Relaxed structures: Cmcm TiSi2(010) on P43212 ZnP2(001)

2 cells of TiSi2(010) on 1 of ZnP2(001), with [101] along [100]; the film is strained by +1.1% and −0.1% in the plane and −0.2% along its normal. The learned potential PET-MAD placed the film on the substrate, for up to three pairs of terminations. DFT then relaxed up to 6 Å on each side of the interface, with the rest of the substrate held and the rest of the film rigid, and the same atoms of each slab alone.

The slab of P43212 ZnP2(001) alone (16 P and 8 Zn atoms), relaxed in r2SCAN+rVV10:
24
Lattice="5.0366 0 0 0 5.0366 0 0 0 30.24" pbc="T T F"
P 3.63 1.012 6.868
Zn 2.032 4.403 7.275
P 2.632 2.392 8.217
P 0.034 0.035 8.263
P 0.971 1.59 9.461
Zn 4.339 3.268 9.607
Zn 1.743 0.681 11.46
P 3.431 4.037 11.614
P 2.56 2.422 12.843
P 4.995 4.94 12.808
P 4.124 1.519 14.037
Zn 0.775 3.2 14.191
Zn 3.2 0.775 16.052
P 1.519 4.124 16.206
P 2.422 2.56 17.4
P 4.94 4.995 17.434
P 4.04 3.426 18.634
Zn 0.684 1.738 18.78
Zn 3.288 4.347 20.644
P 1.596 0.988 20.795
P 0.062 0.036 21.997
P 2.41 2.644 22.039
Zn 4.42 2.035 22.976
P 1.035 3.632 23.398

The strained slab of Cmcm TiSi2(010) alone (16 Si and 8 Ti atoms), relaxed in r2SCAN+rVV10:
24
Lattice="5.0366 0 0 0 5.0366 0 0 0 25.6" pbc="T T F"
Si 0.036 0.133 6.847
Ti 2.554 0.132 7.074
Ti 0.036 2.652 7.074
Si 2.554 2.651 7.479
Si 1.211 1.308 8.956
Si 3.897 3.994 8.957
Ti 3.77 1.435 9.707
Ti 1.338 3.867 9.707
Si 0.036 0.133 11.683
Si 2.554 0.133 11.672
Si 0.036 2.651 11.672
Si 2.554 2.651 11.692
Ti 1.295 1.392 13.686
Ti 3.813 3.91 13.686
Si 3.815 1.393 14.296
Si 1.297 3.911 14.296
Si 2.554 0.132 15.919
Si 0.035 2.651 15.919
Ti 0.036 0.134 16.391
Ti 2.554 2.652 16.391
Si 1.294 1.391 18.402
Si 3.816 1.393 18.418
Si 1.298 3.912 18.418
Si 3.812 3.909 18.402

The interface (16 P, 16 Si, 8 Ti and 8 Zn atoms), relaxed in r2SCAN+rVV10:
48
Lattice="5.0366 0 0 0 5.0366 0 0 0 43.2" pbc="T T F"
P 3.63 1.012 6.561
Zn 2.032 4.403 6.969
P 2.632 2.392 7.911
P 0.034 0.035 7.956
P 0.971 1.59 9.154
Zn 4.339 3.268 9.301
Zn 1.743 0.681 11.153
P 3.431 4.037 11.307
P 2.56 2.422 12.536
P 4.995 4.94 12.501
P 4.124 1.519 13.73
Zn 0.775 3.2 13.884
Zn 3.2 0.775 15.745
P 1.519 4.124 15.899
P 2.422 2.56 17.093
P 4.94 4.995 17.128
P 4.044 3.427 18.334
Zn 0.68 1.744 18.453
P 1.59 0.942 20.433
Zn 3.31 4.319 20.376
P 0.04 0.152 21.714
P 2.432 2.546 21.679
P 0.953 3.569 22.905
Zn 4.156 1.921 23.125
Si 2.491 3.626 24.686
Si 0.091 0.859 25.112
Ti 0.043 3.404 25.436
Ti 2.582 1.031 25.517
Si 3.808 2.236 27.446
Si 3.808 4.747 27.437
Si 1.296 2.237 27.459
Si 1.299 4.744 27.459
Ti 0.032 0.974 29.446
Ti 2.546 3.501 29.474
Si 2.548 0.978 30.041
Si 0.03 3.497 30.041
Si 1.289 2.239 31.62
Si 3.808 4.757 31.62
Ti 3.809 2.238 32.181
Ti 1.291 4.756 32.181
Si 0.03 0.978 34.182
Si 2.553 0.98 34.194
Si 0.035 3.499 34.194
Si 2.549 3.497 34.182
Ti 1.284 2.231 36.149
Ti 3.803 4.749 36.149
Si 3.803 2.23 36.723
Si 1.285 4.748 36.723

The strained slab of Cmcm TiSi2(010) alone (16 Si and 8 Ti atoms), relaxed in r2SCAN+rVV10:
24
Lattice="5.0366 0 0 0 5.0366 0 0 0 25.6" pbc="T T F"
Si 0.052 0.974 7.002
Si 2.57 3.492 7.002
Ti 2.57 0.974 7.459
Ti 0.052 3.492 7.459
Si 1.311 2.233 9.426
Si 3.829 2.233 9.428
Si 1.311 4.752 9.428
Si 3.829 4.752 9.426
Ti 0.051 0.974 11.424
Ti 2.57 3.492 11.424
Si 2.57 0.974 12.016
Si 0.051 3.492 12.016
Si 1.311 2.234 13.595
Si 3.829 4.752 13.595
Ti 3.831 2.233 14.156
Ti 1.313 4.752 14.156
Si 0.052 0.974 16.157
Si 2.575 0.976 16.169
Si 0.056 3.494 16.169
Si 2.57 3.492 16.157
Ti 1.306 2.226 18.124
Ti 3.824 4.744 18.124
Si 3.825 2.225 18.698
Si 1.307 4.744 18.698

The interface (16 P, 16 Si, 8 Ti and 8 Zn atoms), relaxed in r2SCAN+rVV10:
48
Lattice="5.0366 0 0 0 5.0366 0 0 0 43.2" pbc="T T F"
P 3.63 1.012 6.645
Zn 2.032 4.403 7.052
P 0.034 0.035 8.04
P 2.632 2.392 7.994
P 0.971 1.59 9.238
Zn 4.339 3.268 9.384
Zn 1.743 0.681 11.237
P 3.431 4.037 11.391
P 2.56 2.422 12.62
P 4.995 4.94 12.585
P 4.124 1.519 13.814
Zn 0.775 3.2 13.968
Zn 3.2 0.775 15.829
P 1.519 4.124 15.983
P 2.422 2.56 17.177
P 4.94 4.995 17.211
P 4.04 3.427 18.409
Zn 0.682 1.74 18.56
Zn 3.273 4.346 20.411
P 1.59 0.991 20.575
P 0.03 0.06 21.764
P 2.457 2.619 21.787
P 0.812 3.424 22.98
Zn 4.167 1.744 23.093
Si 1.379 3.934 25.182
Si 1.355 1.371 25.416
Si 3.837 1.377 25.402
Si 3.837 3.934 25.425
Ti 0.105 2.68 27.346
Ti 2.641 0.182 27.438
Si 0.121 0.167 27.916
Si 2.629 2.698 27.913
Si 3.891 1.43 29.53
Si 1.363 3.938 29.545
Ti 1.365 1.422 30.101
Ti 3.884 3.94 30.101
Si 0.107 0.164 32.085
Si 2.626 0.162 32.082
Si 0.107 2.681 32.082
Si 2.625 2.683 32.085
Ti 3.881 1.42 34.039
Ti 1.363 3.939 34.039
Si 1.364 1.419 34.694
Si 3.883 3.937 34.694
Si 2.619 0.16 36.421
Si 0.101 2.678 36.421
Ti 0.104 0.16 36.593
Ti 2.622 2.678 36.593

The strained slab of Cmcm TiSi2(010) alone (16 Si and 8 Ti atoms), relaxed in r2SCAN+rVV10:
24
Lattice="5.0366 0 0 0 5.0366 0 0 0 25.6" pbc="T T F"
Si 1.341 1.406 7.144
Si 3.86 1.406 7.083
Si 1.342 3.924 7.083
Si 3.86 3.924 7.144
Ti 2.6 0.147 9.207
Ti 0.082 2.665 9.207
Si 0.082 0.147 9.619
Si 2.6 2.666 9.62
Si 3.86 1.406 11.282
Si 1.341 3.925 11.282
Ti 1.341 1.407 11.918
Ti 3.86 3.925 11.918
Si 0.082 0.149 13.902
Si 2.601 0.147 13.899
Si 0.083 2.665 13.899
Si 2.601 2.667 13.902
Ti 3.857 1.405 15.856
Ti 1.339 3.923 15.856
Si 1.34 1.404 16.511
Si 3.858 3.922 16.511
Si 2.595 0.145 18.238
Si 0.077 2.663 18.238
Ti 0.079 0.144 18.41
Ti 2.598 2.663 18.41
